Relaxed structures from a DFT study of CH3C(N)NCH(CH2)CH2 adsorbed on Al/Co-terminated CoAl(110)

They can include metastable forms and reference structures, such as a clean host or a free molecule. Learned potentials proposed many of the starting structures, and made any amorphous part.

A slab (Al32C5Co32H8N2), relaxed in rev-vdW-DF2 with the first 32 atoms held:
79
Lattice="9.8332 0 0 -3.2777 9.2708 0 0 0 22.5" pbc="T T F"
Al 0 0 6
Co 2.458 0 6
Al 4.917 0 6
Co 7.375 0 6
Co -0.819 2.318 6
Al 1.639 2.318 6
Co 4.097 2.318 6
Al 6.555 2.318 6
Al -1.639 4.635 6
Co 0.819 4.635 6
Al 3.278 4.635 6
Co 5.736 4.635 6
Co -2.458 6.953 6
Al 0 6.953 6
Co 2.458 6.953 6
Al 4.917 6.953 6
Co 0.819 1.159 8.007
Al 3.278 1.159 8.007
Co 5.736 1.159 8.007
Al 8.194 1.159 8.007
Al 0 3.477 8.007
Co 2.458 3.477 8.007
Al 4.917 3.477 8.007
Co 7.375 3.477 8.007
Co -0.819 5.794 8.007
Al 1.639 5.794 8.007
Co 4.097 5.794 8.007
Al 6.555 5.794 8.007
Al -1.639 8.112 8.007
Co 0.819 8.112 8.007
Al 3.278 8.112 8.007
Co 5.736 8.112 8.007
Al 0.01 0.01 9.996
Co 7.404 0.011 10.049
Al 1.643 2.311 10.011
Co 4.089 2.316 9.988
Al 6.548 2.327 10.035
Co 8.996 2.309 10.034
Al -1.629 4.635 9.979
Co 0.822 4.639 10.002
Al 3.281 4.641 10.04
Co 5.726 4.627 9.962
Al 0 6.945 10.038
Co 2.471 6.935 10.014
Co -2.458 6.979 10.01
Al 4.897 6.962 10.016
Co -0.82 9.267 10.01
Al 1.638 9.268 10.002
Co 5.667 1.145 11.945
Co 2.474 3.453 11.942
Al 6.494 5.781 11.877
Co 0.837 8.121 11.943
Co 0.854 1.052 11.986
Al 4.923 3.46 12.043
Co 7.432 3.59 11.977
Co -0.834 5.695 11.984
Co 5.739 8.154 12.011
Al 0.064 3.423 12.056
Al 1.642 5.786 12.118
Co 4.141 5.843 12.056
Al 3.244 8.142 12.091
Al 3.257 1.132 12.159
Al 8.025 1.326 12.217
Al -1.555 8.033 12.23
N 9.386 0.503 13.238
C 7.659 5.269 13.602
N 6.849 7.609 13.657
H -1.148 5.592 13.93
C 5.17 5.698 13.911
C 5.974 8.638 13.979
H 7.515 4.26 14.051
C 6.594 6.24 14.216
H 5.135 4.688 14.357
H 4.399 6.288 14.423
H 4.132 9.102 14.978
C 5.121 8.681 15.214
H 6.76 6.294 15.31
H 4.996 7.708 15.699
H 8.886 0.095 15.928

A slab (Al32C5Co32H8N2), relaxed in rev-vdW-DF2 with the first 32 atoms held:
79
Lattice="9.8332 0 0 -3.2777 9.2708 0 0 0 22.5" pbc="T T F"
Al 0 0 6
Co 2.458 0 6
Al 4.917 0 6
Co 7.375 0 6
Co -0.819 2.318 6
Al 1.639 2.318 6
Co 4.097 2.318 6
Al 6.555 2.318 6
Al -1.639 4.635 6
Co 0.819 4.635 6
Al 3.278 4.635 6
Co 5.736 4.635 6
Co -2.458 6.953 6
Al 0 6.953 6
Co 2.458 6.953 6
Al 4.917 6.953 6
Co 0.819 1.159 8.007
Al 3.278 1.159 8.007
Co 5.736 1.159 8.007
Al 8.194 1.159 8.007
Al 0 3.477 8.007
Co 2.458 3.477 8.007
Al 4.917 3.477 8.007
Co 7.375 3.477 8.007
Co -0.819 5.794 8.007
Al 1.639 5.794 8.007
Co 4.097 5.794 8.007
Al 6.555 5.794 8.007
Al -1.639 8.112 8.007
Co 0.819 8.112 8.007
Al 3.278 8.112 8.007
Co 5.736 8.112 8.007
Al 0 0.008 10.038
Co 7.362 0.018 10.014
Al 1.629 2.318 9.979
Co 4.107 2.326 9.962
Al 6.552 2.312 10.04
Co 9.011 2.314 10.002
Co 0.837 4.644 10.034
Al 3.285 4.626 10.035
Co 5.744 4.638 9.988
Al 8.19 4.642 10.01
Al -0.01 6.943 9.996
Co 2.429 6.942 10.049
Co -2.458 6.957 10.01
Al 4.917 6.956 10.002
Co -0.82 9.245 10.01
Al 1.658 9.262 10.015
Al 3.339 1.172 11.877
Co 7.359 3.5 11.942
Co 4.165 5.808 11.944
Co 5.719 8.103 11.943
Co 0.834 1.258 11.984
Co 2.401 3.363 11.977
Al 4.91 3.493 12.043
Co -0.855 5.902 11.986
Co 0.818 8.07 12.011
Co 5.692 1.11 12.055
Al 8.191 1.167 12.118
Al -0.064 3.53 12.055
Al 3.312 8.082 12.092
Al 1.808 5.627 12.216
Al 6.576 5.822 12.159
Al -1.722 8.191 12.23
N 0.447 6.449 13.238
C 2.173 1.682 13.603
N -0.292 8.615 13.656
C 4.663 1.258 13.909
H 1.148 1.361 13.933
H 2.319 2.693 14.049
C 0.583 7.585 13.978
C 3.24 0.712 14.216
H 5.436 0.67 14.421
H 4.696 2.268 14.356
H 2.397 7.058 14.996
C 1.433 7.541 15.216
H 3.077 0.657 15.311
H 1.609 8.52 15.67
H 0.908 6.908 15.951
